Relaxed structures from a DFT study of an adatom of P on free-standing monolayer 2H-MoTe2

They can include metastable forms and reference structures, such as a clean host or a free molecule. Learned potentials proposed many of the starting structures, and made any amorphous part.

A slab (Mo36PTe72, charge -1), relaxed in r2SCAN+rVV10:
109
Lattice="21.2375 0 0 -10.6187 18.3922 0 0 0 20" pbc="T T F"
Te 7.073 2.038 7.136
Te 10.618 2.042 7.129
Te 14.158 2.043 7.126
Te 17.703 2.042 7.129
Te -0.001 2.068 7.086
Te 3.541 2.065 7.089
Te -1.768 5.119 7.123
Te 1.772 5.108 7.141
Te 5.309 5.115 7.127
Te 8.847 5.11 7.129
Te 12.389 5.111 7.135
Te 15.93 5.113 7.126
Te -3.534 8.179 7.139
Te 0.005 8.177 7.135
Te 3.541 8.176 7.136
Te 7.078 8.176 7.14
Te 10.618 8.177 7.129
Te 14.161 8.179 7.128
Te -5.3 11.239 7.126
Te -1.763 11.24 7.135
Te 1.773 11.239 7.145
Te 5.309 11.24 7.134
Te 8.845 11.238 7.124
Te 12.391 11.249 7.132
Te -7.057 14.295 7.091
Te -3.536 14.305 7.143
Te 0.004 14.302 7.136
Te 3.54 14.302 7.133
Te 7.082 14.305 7.138
Te 10.603 14.295 7.087
Te -8.848 17.372 7.139
Te -5.287 17.359 7.089
Te -1.762 17.366 7.127
Te 1.77 17.367 7.138
Te 5.303 17.366 7.121
Te 8.828 17.36 7.083
Mo 3.603 0.035 8.875
Mo 10.616 0.002 8.926
Mo 14.163 0.003 8.923
Mo 21.172 0.037 8.87
Mo 1.769 3.041 8.912
Mo -1.75 3.075 8.908
Mo 5.287 3.071 8.913
Mo 8.853 3.068 8.921
Mo 12.389 3.062 8.923
Mo 15.924 3.07 8.916
Mo -3.538 6.128 8.924
Mo -0.006 6.136 8.926
Mo 3.548 6.135 8.928
Mo 7.079 6.126 8.927
Mo 10.614 6.134 8.924
Mo 14.164 6.136 8.923
Mo -5.311 9.201 8.926
Mo -1.76 9.2 8.931
Mo 1.773 9.191 8.934
Mo 5.305 9.2 8.931
Mo 8.854 9.201 8.926
Mo 12.39 9.195 8.92
Mo -7.061 12.278 8.913
Mo -3.535 12.252 8.928
Mo 0 12.263 8.934
Mo 3.546 12.264 8.932
Mo 7.081 12.254 8.925
Mo 10.605 12.278 8.911
Mo -5.325 15.339 8.915
Mo -1.758 15.331 8.928
Mo 1.773 15.321 8.93
Mo 5.303 15.331 8.923
Mo 8.871 15.34 8.91
Mo 12.391 15.258 8.873
Mo -3.543 18.368 8.913
Mo 7.083 18.371 8.906
Te -8.852 17.373 10.626
Te -0.001 2.024 10.717
Te 3.535 2.021 10.719
Te 7.067 2.035 10.698
Te 10.617 2.045 10.719
Te 14.163 2.045 10.716
Te 17.709 2.037 10.693
Te -1.767 5.101 10.718
Te 1.77 5.091 10.706
Te 5.308 5.1 10.721
Te 8.848 5.106 10.72
Te 12.39 5.11 10.713
Te 15.931 5.107 10.717
Te -3.539 8.174 10.716
Te 0.003 8.17 10.727
Te 3.542 8.171 10.728
Te 7.083 8.174 10.717
Te 10.622 8.179 10.718
Te 14.158 8.179 10.719
Te -5.313 11.247 10.721
Te -1.769 11.241 10.728
Te 1.774 11.239 10.723
Te 5.316 11.243 10.727
Te 8.857 11.248 10.719
Te 12.39 11.256 10.698
Te -7.094 14.32 10.72
Te -3.551 14.313 10.708
Te 0.001 14.307 10.728
Te 3.546 14.308 10.726
Te 7.096 14.315 10.703
Te 10.637 14.32 10.718
Te -5.328 17.378 10.721
Te -1.775 17.373 10.721
Te 1.773 17.373 10.716
Te 5.318 17.373 10.716
Te 8.867 17.38 10.715
P -8.865 17.364 12.917

A slab (Mo36PTe72, charge -1, net moment 2 μB), relaxed in r2SCAN+rVV10:
109
Lattice="21.2375 0 0 -10.6187 18.3922 0 0 0 20" pbc="T T F"
Te 10.623 2.04 7.147
Te 14.157 2.039 7.146
Te 3.548 2.065 7.136
Te -1.766 5.107 7.149
Te 1.773 5.126 7.146
Te 8.849 5.108 7.145
Te 15.932 5.105 7.148
Te 3.54 8.179 7.149
Te 10.62 8.177 7.145
Te 14.16 8.177 7.144
Te -5.305 11.239 7.142
Te -1.767 11.237 7.145
Te 5.304 11.237 7.145
Te 8.844 11.239 7.141
Te -7.063 14.306 7.114
Te 0.004 14.295 7.147
Te 3.533 14.294 7.146
Te 10.599 14.306 7.114
Te 8.781 17.346 7.091
Te -5.25 17.354 7.095
Te -1.745 17.358 7.138
Te 5.281 17.357 7.14
Te 7.085 2.029 7.164
Te 17.698 2.025 7.167
Te 0.009 2.051 7.158
Te 5.31 5.112 7.153
Te 12.39 5.11 7.153
Te -3.538 8.173 7.155
Te 0 8.175 7.154
Te 7.079 8.176 7.155
Te 1.769 11.237 7.156
Te 12.388 11.255 7.161
Te -3.538 14.304 7.169
Te 7.073 14.301 7.169
Te -8.852 17.424 7.247
Te 1.769 17.358 7.152
Mo 3.728 0.037 8.935
Mo 21.035 0.001 8.945
Mo -1.765 3.074 8.943
Mo 1.796 3.105 8.947
Mo 5.309 3.07 8.941
Mo 8.862 3.067 8.94
Mo 12.391 3.059 8.941
Mo 15.918 3.062 8.941
Mo -3.538 6.127 8.943
Mo 0.002 6.134 8.946
Mo 3.536 6.145 8.946
Mo 7.085 6.13 8.943
Mo 10.615 6.135 8.94
Mo 14.165 6.135 8.941
Mo -1.767 9.202 8.945
Mo 1.772 9.196 8.947
Mo 5.304 9.203 8.945
Mo 8.856 9.204 8.941
Mo 12.39 9.193 8.938
Mo 15.923 9.201 8.941
Mo -3.537 12.242 8.943
Mo 7.074 12.24 8.943
Mo -7.055 12.284 8.935
Mo -0.005 12.259 8.946
Mo 3.542 12.26 8.946
Mo 10.594 12.286 8.935
Mo 12.385 15.237 8.908
Mo -1.747 15.329 8.944
Mo 1.769 15.31 8.945
Mo 5.283 15.327 8.945
Mo 8.862 15.347 8.941
Mo -5.327 15.352 8.938
Mo -3.51 18.345 8.94
Mo 7.049 18.34 8.942
Mo 0.006 18.386 8.942
Mo 3.532 18.387 8.943
Te -8.847 17.418 10.534
Te 7.087 2.029 10.717
Te 10.623 2.041 10.735
Te 14.157 2.04 10.737
Te 17.696 2.026 10.718
Te 0.006 2.052 10.735
Te -1.768 5.105 10.74
Te 1.774 5.125 10.749
Te 5.312 5.109 10.734
Te 8.851 5.107 10.737
Te 12.39 5.11 10.728
Te 15.93 5.105 10.735
Te -3.541 8.174 10.732
Te -0.001 8.175 10.739
Te 3.542 8.179 10.743
Te 7.083 8.176 10.731
Te 10.622 8.178 10.735
Te 14.157 8.178 10.736
Te -5.312 11.242 10.739
Te -1.77 11.237 10.744
Te 1.769 11.238 10.737
Te 5.308 11.237 10.744
Te 8.851 11.243 10.739
Te 12.388 11.257 10.712
Te -7.087 14.318 10.744
Te -3.544 14.305 10.715
Te 0.002 14.296 10.744
Te 3.534 14.296 10.746
Te 7.079 14.3 10.718
Te 10.624 14.319 10.746
Te -1.746 17.361 10.747
Te 1.768 17.361 10.735
Te 5.281 17.359 10.748
Te 3.551 2.057 10.751
Te 8.776 17.344 10.797
Te -5.251 17.358 10.783
P -8.902 17.416 12.909

A slab (Mo36PTe72, charge -1, net moment 4 μB), relaxed in r2SCAN+rVV10:
109
Lattice="21.2375 0 0 -10.6187 18.3922 0 0 0 20" pbc="T T F"
Te 1.771 5.193 7.098
Te -7.055 14.296 7.147
Te 10.596 14.296 7.147
Te -5.218 17.32 7.073
Te 8.759 17.32 7.074
Te 0.038 2.03 7.243
Te 3.504 2.03 7.243
Te 7.075 2.021 7.185
Te 10.622 2.037 7.17
Te 14.156 2.037 7.17
Te 17.704 2.021 7.185
Te -1.754 5.109 7.178
Te 5.295 5.109 7.178
Te 8.84 5.098 7.181
Te 12.39 5.104 7.176
Te 15.939 5.098 7.181
Te -3.536 8.171 7.176
Te -0.003 8.187 7.184
Te 3.544 8.187 7.184
Te 7.078 8.171 7.175
Te 10.619 8.168 7.171
Te 14.16 8.168 7.171
Te -5.302 11.228 7.168
Te -1.762 11.237 7.169
Te 1.771 11.242 7.176
Te 5.304 11.237 7.169
Te 8.843 11.228 7.168
Te 12.389 11.246 7.188
Te -3.53 14.29 7.193
Te 0.007 14.295 7.171
Te 3.534 14.295 7.171
Te 7.071 14.29 7.193
Te -1.744 17.359 7.176
Te 1.771 17.357 7.173
Te 5.285 17.359 7.176
Te -8.848 17.411 7.289
Mo 12.389 15.22 8.937
Mo 8.856 3.046 8.967
Mo 15.922 3.046 8.967
Mo 5.328 3.079 8.969
Mo 12.389 3.057 8.967
Mo 19.451 3.079 8.969
Mo 1.771 3.301 8.981
Mo -3.527 6.133 8.969
Mo 0.027 6.141 8.974
Mo 3.514 6.142 8.974
Mo 7.068 6.133 8.969
Mo 10.617 6.126 8.966
Mo 14.162 6.127 8.966
Mo -1.775 9.208 8.971
Mo 1.771 9.21 8.973
Mo 5.317 9.207 8.971
Mo 8.853 9.191 8.967
Mo 12.39 9.185 8.964
Mo 15.926 9.191 8.967
Mo -3.532 12.233 8.969
Mo 7.074 12.233 8.969
Mo -7.051 12.271 8.962
Mo 0.001 12.26 8.972
Mo 3.54 12.26 8.972
Mo 10.592 12.271 8.962
Mo -5.31 15.348 8.967
Mo -1.746 15.319 8.971
Mo 1.771 15.313 8.971
Mo 5.287 15.319 8.971
Mo 8.851 15.348 8.967
Mo -6.807 18.296 8.971
Mo -3.533 18.339 8.969
Mo 7.074 18.339 8.969
Mo 10.349 18.296 8.971
Mo 0.016 18.389 8.969
Mo 3.525 18.389 8.969
Te -8.847 17.415 10.552
Te 0.028 2.033 10.712
Te 3.514 2.033 10.712
Te 12.389 11.247 10.739
Te -3.535 14.289 10.746
Te 7.076 14.289 10.746
Te 7.078 2.022 10.753
Te 10.623 2.038 10.765
Te 14.156 2.038 10.765
Te 17.701 2.022 10.753
Te -1.758 5.108 10.764
Te 5.299 5.108 10.764
Te 8.842 5.098 10.754
Te 12.389 5.104 10.757
Te 15.937 5.098 10.754
Te -3.54 8.172 10.763
Te -0.005 8.189 10.761
Te 3.546 8.189 10.762
Te 7.081 8.172 10.763
Te 10.621 8.169 10.761
Te 14.158 8.169 10.761
Te -5.308 11.231 10.765
Te -1.765 11.238 10.772
Te 1.771 11.244 10.768
Te 5.306 11.238 10.772
Te 8.849 11.231 10.765
Te -7.078 14.306 10.768
Te 0.006 14.296 10.771
Te 3.535 14.296 10.771
Te 10.619 14.306 10.768
Te -1.743 17.36 10.764
Te 1.771 17.359 10.766
Te 5.284 17.36 10.764
Te 1.771 5.197 10.857
Te -5.214 17.318 10.868
Te 8.756 17.318 10.867
P -8.842 17.424 12.927

A slab (Mo36PTe72, charge -1), relaxed in HSE06:
109
Lattice="21.0747 0 0 -10.5374 18.2512 0 0 0 20" pbc="T T F"
Te -0.001 2.049 7.094
Te 3.512 2.049 7.094
Te 7.017 2.024 7.136
Te 10.536 2.025 7.13
Te 14.05 2.025 7.13
Te 17.569 2.024 7.136
Te -1.755 5.077 7.127
Te 1.756 5.069 7.144
Te 5.266 5.077 7.127
Te 8.777 5.07 7.13
Te 12.293 5.07 7.137
Te 15.808 5.07 7.13
Te -3.509 8.114 7.141
Te 0.002 8.114 7.137
Te 3.51 8.114 7.137
Te 7.02 8.114 7.141
Te 10.535 8.114 7.13
Te 14.051 8.114 7.13
Te -5.262 11.152 7.127
Te -1.753 11.154 7.137
Te 1.756 11.153 7.146
Te 5.264 11.154 7.137
Te 8.773 11.152 7.127
Te 12.293 11.162 7.136
Te -7.007 14.185 7.094
Te -3.514 14.196 7.144
Te 0.001 14.192 7.137
Te 3.51 14.192 7.137
Te 7.025 14.196 7.144
Te 10.518 14.185 7.094
Te -8.782 17.237 7.138
Te -5.251 17.227 7.094
Te -1.752 17.231 7.127
Te 1.756 17.233 7.141
Te 5.263 17.231 7.127
Te 8.762 17.227 7.094
Mo 3.568 0.032 8.873
Mo 10.532 0 8.92
Mo 14.054 0 8.92
Mo 21.018 0.032 8.873
Mo -1.736 3.049 8.907
Mo 1.755 3.019 8.909
Mo 5.247 3.049 8.907
Mo 8.783 3.043 8.914
Mo 12.293 3.036 8.918
Mo 15.802 3.044 8.914
Mo -3.511 6.079 8.92
Mo -0.008 6.089 8.922
Mo 3.519 6.089 8.922
Mo 7.022 6.079 8.92
Mo 10.532 6.087 8.918
Mo 14.054 6.087 8.918
Mo -5.272 9.13 8.92
Mo -1.75 9.13 8.926
Mo 1.756 9.122 8.928
Mo 5.261 9.13 8.926
Mo 8.783 9.13 8.92
Mo 12.293 9.122 8.914
Mo -7.009 12.181 8.907
Mo -3.512 12.158 8.922
Mo -0.004 12.169 8.928
Mo 3.515 12.169 8.928
Mo 7.023 12.158 8.922
Mo 10.52 12.182 8.907
Mo 12.293 15.145 8.873
Mo -5.289 15.221 8.91
Mo -1.748 15.212 8.922
Mo 1.756 15.201 8.925
Mo 5.259 15.213 8.922
Mo 8.8 15.22 8.91
Mo -3.517 18.229 8.907
Mo 7.028 18.229 8.907
Te -8.782 17.237 10.625
Te 0.002 2.007 10.708
Te 3.509 2.007 10.707
Te 7.011 2.02 10.685
Te 10.533 2.028 10.705
Te 14.053 2.028 10.705
Te 17.575 2.02 10.685
Te -1.754 5.062 10.707
Te 1.756 5.053 10.694
Te 5.265 5.062 10.707
Te 8.778 5.066 10.705
Te 12.293 5.07 10.699
Te 15.807 5.066 10.705
Te -3.514 8.111 10.703
Te 0 8.109 10.715
Te 3.511 8.109 10.715
Te 7.025 8.111 10.703
Te 10.539 8.115 10.705
Te 14.047 8.115 10.705
Te -5.274 11.16 10.707
Te -1.759 11.155 10.715
Te 1.756 11.153 10.711
Te 5.27 11.155 10.715
Te 8.786 11.16 10.707
Te 12.293 11.168 10.685
Te -7.042 14.208 10.707
Te -3.528 14.204 10.694
Te -0.003 14.196 10.715
Te 3.514 14.196 10.715
Te 7.039 14.204 10.694
Te 10.554 14.208 10.708
Te -5.289 17.245 10.708
Te -1.765 17.238 10.707
Te 1.756 17.238 10.703
Te 5.276 17.238 10.707
Te 8.8 17.245 10.707
P -8.782 17.236 12.906

A slab (Mo36PTe72, charge -1, net moment 2 μB), relaxed in HSE06:
109
Lattice="21.0747 0 0 -10.5374 18.2512 0 0 0 20" pbc="T T F"
Te 10.541 2.027 7.15
Te 14.046 2.026 7.149
Te 1.756 5.098 7.144
Te 10.537 8.118 7.15
Te 14.049 8.118 7.149
Te -5.264 11.155 7.146
Te -1.753 11.152 7.149
Te 5.262 11.152 7.15
Te 8.774 11.155 7.146
Te -7.008 14.202 7.122
Te 0.005 14.186 7.15
Te 3.505 14.186 7.15
Te 10.517 14.201 7.124
Te -5.198 17.217 7.095
Te -1.726 17.226 7.142
Te 5.236 17.226 7.144
Te 8.703 17.213 7.091
Te 0.002 2.041 7.171
Te 3.515 2.046 7.163
Te 7.03 2.014 7.173
Te 17.558 2.012 7.175
Te -1.755 5.073 7.155
Te 5.267 5.075 7.157
Te 8.779 5.071 7.153
Te 12.293 5.074 7.159
Te 15.808 5.07 7.155
Te -3.513 8.115 7.161
Te -0.002 8.115 7.158
Te 3.513 8.117 7.156
Te 7.025 8.116 7.161
Te 1.755 11.152 7.161
Te 12.292 11.175 7.171
Te -3.509 14.194 7.177
Te 7.018 14.193 7.177
Te 1.755 17.227 7.157
Te -8.784 17.298 7.265
Mo 3.725 0.009 8.946
Mo 10.544 -0.002 8.94
Mo 14.04 -0.001 8.94
Mo 8.796 3.043 8.939
Mo 12.294 3.038 8.939
Mo 15.79 3.041 8.94
Mo -1.76 3.059 8.944
Mo 5.274 3.057 8.943
Mo -3.512 6.086 8.942
Mo 0 6.093 8.946
Mo 3.509 6.098 8.945
Mo 7.026 6.087 8.941
Mo 10.532 6.092 8.938
Mo 14.054 6.093 8.939
Mo -1.754 9.135 8.943
Mo 1.756 9.126 8.945
Mo 5.264 9.135 8.943
Mo 8.788 9.136 8.94
Mo 12.293 9.124 8.937
Mo 15.797 9.135 8.939
Mo -3.508 12.146 8.941
Mo 7.018 12.145 8.941
Mo -6.996 12.196 8.935
Mo -0.005 12.167 8.943
Mo 3.514 12.167 8.944
Mo 10.506 12.195 8.935
Mo 12.293 15.12 8.913
Mo -5.284 15.234 8.939
Mo -1.729 15.213 8.942
Mo 1.755 15.193 8.942
Mo 5.238 15.211 8.943
Mo 8.791 15.234 8.941
Mo -3.476 18.202 8.94
Mo 6.988 18.2 8.942
Mo 10.314 18.247 8.948
Mo 1.765 3.112 8.95
Te -8.783 17.288 10.53
Te -0.003 2.042 10.728
Te 3.521 2.046 10.734
Te 7.034 2.014 10.709
Te 10.542 2.028 10.728
Te 14.045 2.028 10.73
Te 17.555 2.013 10.71
Te -1.758 5.073 10.734
Te 5.27 5.075 10.731
Te 8.781 5.07 10.726
Te 12.293 5.074 10.718
Te 15.806 5.07 10.725
Te -3.517 8.116 10.722
Te -0.003 8.117 10.731
Te 3.514 8.119 10.733
Te 7.028 8.117 10.722
Te 10.539 8.118 10.727
Te 14.047 8.118 10.728
Te -5.27 11.158 10.731
Te -1.755 11.153 10.736
Te 1.755 11.153 10.727
Te 5.265 11.153 10.736
Te 8.781 11.158 10.732
Te 12.293 11.175 10.701
Te -7.031 14.212 10.74
Te -3.513 14.193 10.706
Te 0.004 14.187 10.736
Te 3.505 14.187 10.737
Te 7.022 14.191 10.707
Te 10.54 14.212 10.739
Te -1.725 17.228 10.739
Te 1.755 17.229 10.725
Te 5.234 17.227 10.739
Te 1.757 5.101 10.752
Te -5.189 17.216 10.791
Te 8.694 17.211 10.798
P -8.772 17.265 12.909

A slab (Mo36PTe72, charge -1), relaxed in HSE06:
109
Lattice="21.0747 0 0 -10.5374 18.2512 0 0 0 20" pbc="T T F"
Te 7.018 2.026 7.135
Te 10.538 2.028 7.128
Te 14.052 2.028 7.128
Te 17.571 2.027 7.135
Te 0.001 2.051 7.094
Te 3.513 2.05 7.094
Te -1.753 5.079 7.128
Te 1.756 5.069 7.146
Te 5.267 5.079 7.127
Te 8.779 5.073 7.13
Te 12.295 5.074 7.137
Te 15.81 5.074 7.131
Te -3.509 8.116 7.144
Te 0.002 8.115 7.138
Te 3.51 8.115 7.137
Te 7.022 8.115 7.142
Te 10.536 8.117 7.132
Te 14.052 8.118 7.133
Te -5.262 11.155 7.13
Te -1.753 11.155 7.138
Te 1.756 11.153 7.146
Te 5.266 11.154 7.135
Te 8.776 11.154 7.128
Te 12.295 11.164 7.138
Te -7.006 14.188 7.098
Te -3.512 14.197 7.144
Te 0.002 14.192 7.135
Te 3.512 14.192 7.134
Te 7.026 14.197 7.142
Te 10.522 14.188 7.096
Te -8.78 17.24 7.138
Te -5.249 17.228 7.094
Te -1.749 17.233 7.125
Te 1.758 17.234 7.138
Te 5.264 17.234 7.124
Te 8.764 17.229 7.092
Mo 3.57 0.035 8.873
Mo 10.534 0.002 8.917
Mo 14.056 0.003 8.916
Mo 21.02 0.035 8.872
Mo 1.757 3.018 8.911
Mo 8.786 3.046 8.913
Mo 12.295 3.038 8.916
Mo 15.803 3.047 8.913
Mo -1.734 3.051 8.907
Mo 5.248 3.051 8.907
Mo -3.51 6.081 8.921
Mo -0.008 6.091 8.923
Mo 3.521 6.09 8.922
Mo 7.024 6.08 8.92
Mo 10.533 6.089 8.918
Mo 14.055 6.09 8.919
Mo -5.272 9.133 8.923
Mo -1.748 9.131 8.927
Mo 1.757 9.122 8.928
Mo 5.262 9.131 8.925
Mo 8.785 9.132 8.921
Mo 12.294 9.125 8.917
Mo -7.008 12.184 8.911
Mo -3.51 12.161 8.923
Mo -0.002 12.171 8.927
Mo 3.517 12.17 8.926
Mo 7.023 12.16 8.921
Mo 10.522 12.184 8.909
Mo -5.285 15.223 8.91
Mo -1.746 15.214 8.92
Mo 1.757 15.202 8.923
Mo 5.261 15.214 8.918
Mo 8.8 15.222 8.908
Mo 12.295 15.15 8.875
Mo -3.514 18.231 8.905
Mo 7.029 18.232 8.905
Te -8.78 17.244 10.626
Te 0.003 2.007 10.709
Te 3.512 2.008 10.709
Te 7.014 2.022 10.683
Te 10.535 2.029 10.703
Te 14.055 2.029 10.703
Te 17.576 2.022 10.683
Te -1.753 5.063 10.709
Te 1.757 5.052 10.694
Te 5.267 5.063 10.708
Te 8.78 5.067 10.705
Te 12.294 5.071 10.699
Te 15.808 5.068 10.706
Te -3.513 8.113 10.705
Te 0.001 8.11 10.716
Te 3.513 8.11 10.715
Te 7.026 8.112 10.703
Te 10.539 8.117 10.707
Te 14.048 8.117 10.708
Te -5.273 11.163 10.71
Te -1.757 11.157 10.716
Te 1.757 11.155 10.71
Te 5.271 11.157 10.714
Te 8.786 11.162 10.708
Te 12.293 11.171 10.688
Te -7.04 14.212 10.709
Te -3.524 14.207 10.694
Te 0 14.199 10.713
Te 3.516 14.198 10.712
Te 7.039 14.206 10.692
Te 10.553 14.212 10.708
Te -5.285 17.249 10.707
Te -1.762 17.241 10.705
Te 1.758 17.24 10.7
Te 5.277 17.24 10.704
Te 8.8 17.248 10.705
P -8.785 17.255 12.908

A slab (Mo36PTe72, charge -2, net moment 1 μB), relaxed in r2SCAN+rVV10:
109
Lattice="21.2375 0 0 -10.6187 18.3922 0 0 0 20" pbc="T T F"
Te 7.072 2.037 7.127
Te 10.619 2.039 7.12
Te 14.159 2.039 7.119
Te 17.706 2.037 7.125
Te 0.001 2.06 7.082
Te 3.539 2.061 7.084
Te -1.767 5.113 7.115
Te 1.771 5.105 7.133
Te 5.308 5.114 7.117
Te 8.847 5.108 7.121
Te 12.389 5.108 7.126
Te 15.932 5.108 7.12
Te -3.535 8.175 7.129
Te 0.003 8.175 7.127
Te 3.539 8.175 7.127
Te 7.076 8.175 7.13
Te 10.617 8.176 7.12
Te 14.161 8.177 7.119
Te -5.302 11.238 7.115
Te -1.767 11.24 7.126
Te 1.77 11.239 7.135
Te 5.307 11.24 7.126
Te 8.843 11.238 7.115
Te 12.389 11.248 7.121
Te -7.062 14.295 7.082
Te -3.542 14.305 7.132
Te 0.001 14.301 7.127
Te 3.538 14.301 7.126
Te 7.082 14.305 7.132
Te 10.601 14.295 7.081
Te -8.85 17.368 7.137
Te -5.293 17.359 7.082
Te -1.766 17.364 7.119
Te 1.769 17.365 7.13
Te 5.305 17.363 7.117
Te 8.833 17.359 7.081
Mo 3.599 0.03 8.871
Mo 10.614 -0.001 8.914
Mo 14.163 -0.001 8.914
Mo 21.176 0.031 8.87
Mo 1.769 3.039 8.904
Mo -1.746 3.069 8.9
Mo 5.286 3.069 8.902
Mo 8.852 3.064 8.909
Mo 12.389 3.059 8.912
Mo 15.926 3.064 8.907
Mo -3.536 6.125 8.913
Mo -0.007 6.132 8.915
Mo 3.548 6.133 8.916
Mo 7.077 6.125 8.914
Mo 10.616 6.134 8.911
Mo 14.163 6.134 8.911
Mo -5.311 9.2 8.912
Mo -1.764 9.199 8.919
Mo 1.771 9.191 8.922
Mo 5.305 9.199 8.92
Mo 8.852 9.2 8.913
Mo 12.389 9.196 8.907
Mo -7.064 12.276 8.899
Mo -3.54 12.254 8.915
Mo -0.003 12.263 8.922
Mo 3.543 12.263 8.922
Mo 7.08 12.253 8.915
Mo 10.605 12.276 8.899
Mo -5.331 15.34 8.904
Mo -1.764 15.328 8.916
Mo 1.77 15.32 8.92
Mo 5.304 15.328 8.915
Mo 8.871 15.34 8.904
Mo 12.389 15.256 8.868
Mo -3.548 18.367 8.902
Mo 7.088 18.367 8.901
Te -8.849 17.367 10.623
Te 0.003 2.023 10.708
Te 3.536 2.023 10.708
Te 7.066 2.034 10.684
Te 10.616 2.042 10.704
Te 14.163 2.042 10.703
Te 17.712 2.034 10.683
Te -1.767 5.099 10.706
Te 1.77 5.09 10.692
Te 5.308 5.099 10.706
Te 8.848 5.105 10.703
Te 12.39 5.108 10.698
Te 15.931 5.104 10.702
Te -3.54 8.172 10.701
Te 0.001 8.169 10.712
Te 3.541 8.17 10.713
Te 7.082 8.173 10.702
Te 10.622 8.179 10.702
Te 14.157 8.179 10.702
Te -5.316 11.246 10.705
Te -1.773 11.241 10.713
Te 1.77 11.238 10.71
Te 5.314 11.241 10.713
Te 8.856 11.246 10.705
Te 12.389 11.255 10.684
Te -7.095 14.316 10.707
Te -3.557 14.312 10.693
Te -0.003 14.306 10.713
Te 3.542 14.306 10.713
Te 7.096 14.313 10.693
Te 10.635 14.315 10.707
Te -5.328 17.376 10.711
Te -1.779 17.37 10.706
Te 1.77 17.371 10.703
Te 5.319 17.37 10.705
Te 8.867 17.376 10.71
P -8.844 17.361 12.919

A slab (Mo36PTe72, charge -2, net moment 3 μB), relaxed in r2SCAN+rVV10:
109
Lattice="21.2375 0 0 -10.6187 18.3922 0 0 0 20" pbc="T T F"
Te 7.122 2.059 7.79
Te 10.674 2.055 7.811
Te 5.343 5.139 7.791
Te 8.898 5.138 7.811
Te 1.787 5.161 7.814
Te -0.014 8.176 7.819
Te 3.544 8.2 7.794
Te 7.117 8.217 7.812
Te -1.789 11.228 7.818
Te 1.751 11.239 7.8
Te 5.295 11.248 7.825
Te -3.544 14.291 7.818
Te -0.009 14.288 7.8
Te -5.254 17.359 7.812
Te -1.744 17.361 7.792
Te 1.77 17.354 7.824
Te 14.238 2.015 7.922
Te 0.057 2.078 7.947
Te 3.564 2.059 7.875
Te -1.759 5.086 7.903
Te 12.44 5.112 7.851
Te 15.971 5.05 7.902
Te -3.548 8.151 7.858
Te 10.646 8.219 7.851
Te 14.163 8.178 7.871
Te -5.334 11.244 7.857
Te 8.864 11.324 7.924
Te 12.359 11.307 7.903
Te -7.093 14.326 7.903
Te 3.531 14.299 7.893
Te 7.029 14.319 7.939
Te 5.296 17.319 7.938
Te -8.788 17.402 7.945
Te 17.796 1.901 8.097
Te 10.544 14.462 8.098
Te 8.984 17.448 8.566
Mo 7.137 0.008 9.587
Mo 10.618 -0.001 9.596
Mo 5.384 3.108 9.592
Mo 8.89 3.076 9.587
Mo 12.413 3.065 9.643
Mo 0.026 6.179 9.645
Mo 3.575 6.175 9.589
Mo 7.109 6.162 9.588
Mo 10.656 6.153 9.622
Mo -5.3 9.202 9.649
Mo -1.77 9.201 9.624
Mo 1.76 9.209 9.597
Mo 5.308 9.195 9.598
Mo 8.861 9.217 9.644
Mo 3.495 12.212 9.63
Mo -3.535 12.258 9.623
Mo -0.016 12.252 9.603
Mo -5.253 15.325 9.643
Mo -1.763 15.311 9.596
Mo 1.705 15.312 9.629
Mo 15.976 3.059 9.747
Mo 1.816 3.203 9.659
Mo -3.53 6.137 9.682
Mo 14.191 6.127 9.663
Mo 12.402 9.227 9.664
Mo 6.987 12.234 9.688
Mo -7.068 12.267 9.682
Mo 10.638 12.307 9.748
Mo 3.469 18.327 9.686
Mo -6.934 18.363 9.657
Mo -1.645 3.14 9.782
Mo 5.236 15.285 9.766
Mo -8.721 15.4 9.782
Mo 0.486 0.277 9.922
Mo 8.593 15.135 9.944
Mo 6.784 18.267 9.942
Te 10.623 2.044 11.4
Te 3.631 2.096 11.387
Te 7.129 2.062 11.38
Te 5.351 5.143 11.38
Te 8.869 5.121 11.382
Te 12.401 5.112 11.432
Te 1.843 5.23 11.44
Te -3.529 8.199 11.444
Te 0.011 8.214 11.421
Te 3.543 8.192 11.389
Te 7.082 8.178 11.401
Te 10.627 8.184 11.432
Te 14.171 8.182 11.445
Te -5.282 11.237 11.444
Te -1.771 11.239 11.413
Te 1.725 11.216 11.414
Te 5.231 11.163 11.443
Te -3.499 14.294 11.42
Te -0.043 14.278 11.413
Te 1.664 17.341 11.442
Te -5.165 17.373 11.438
Te -1.752 17.364 11.387
Te 14.147 2.025 11.464
Te 15.945 5.121 11.494
Te -1.736 5.219 11.502
Te 8.827 11.24 11.465
Te 12.409 11.249 11.495
Te 3.408 14.229 11.452
Te -6.966 14.28 11.501
Te 17.773 2.04 11.561
Te 0.152 2.347 11.649
Te 10.653 14.375 11.562
Te -8.502 17.351 11.647
Te 6.835 14.08 11.658
Te 4.991 17.273 11.657
Te 8.15 16.97 12.009
P 10.254 18.176 12.21
